Relaxed structures from a DFT study of gaseous SiH2(NHtBu); name: (tert-butylamido)dihydridosilicon

They can include metastable forms and fragments. An ion may have rearranged or come apart. Learned potentials proposed many of the starting structures.

The neutral form of SiH2(NHtBu) (4 C, 12 H, 1 N and 1 Si atoms, doublet), relaxed in ωB97X-D3(BJ):
18
pbc="F F F"
Si 1.14 -1.136 1.962
H 2.52 -0.943 2.502
H 0.981 -2.545 1.488
C -0.915 -1.097 -0.384
C -0.133 0.21 -0.229
C 0.389 0.669 -1.596
C -1.04 1.292 0.378
N 1.025 -0.028 0.647
H -0.275 -1.89 -0.798
H -1.771 -0.949 -1.06
H -1.31 -1.442 0.585
H 0.979 1.596 -1.496
H -0.444 0.873 -2.287
H 1.036 -0.102 -2.04
H -1.408 0.972 1.365
H -0.483 2.234 0.511
H -1.907 1.497 -0.271
H 1.616 0.789 0.722

The cation of SiH2(NHtBu) (4 C, 12 H, 1 N and 1 Si atoms, charge +1, singlet), relaxed in ωB97X-D3(BJ):
18
pbc="F F F"
Si 1.478 -1.707 1.075
H 0.818 -2.894 0.528
H 2.642 -1.805 1.965
C -0.896 -0.923 -0.718
C -0.178 0.286 -0.126
C 0.428 1.163 -1.226
C -1.109 1.095 0.78
N 0.959 -0.198 0.729
H -0.23 -1.52 -1.362
H -1.73 -0.579 -1.345
H -1.325 -1.568 0.066
H 0.979 2.015 -0.798
H -0.374 1.568 -1.86
H 1.114 0.585 -1.864
H -1.528 0.469 1.582
H -0.581 1.947 1.237
H -1.943 1.499 0.187
H 1.476 0.57 1.151

The anion of SiH2(NHtBu) (4 C, 12 H, 1 N and 1 Si atoms, charge -1, singlet), relaxed in ωB97X-D3(BJ):
18
pbc="F F F"
Si 2.118 -1.138 1.24
H 1.001 -1.293 2.312
H 1.771 -2.478 0.563
C -0.728 -1.128 -0.502
C -0.072 0.225 -0.207
C -0.214 1.132 -1.442
C -0.792 0.889 0.987
N 1.35 0.022 0.066
H -0.218 -1.618 -1.346
H -1.797 -0.999 -0.749
H -0.635 -1.793 0.369
H 0.277 2.105 -1.263
H -1.274 1.327 -1.689
H 0.274 0.662 -2.312
H -0.645 0.273 1.888
H -0.362 1.887 1.182
H -1.876 1.009 0.805
H 1.823 0.915 0.1
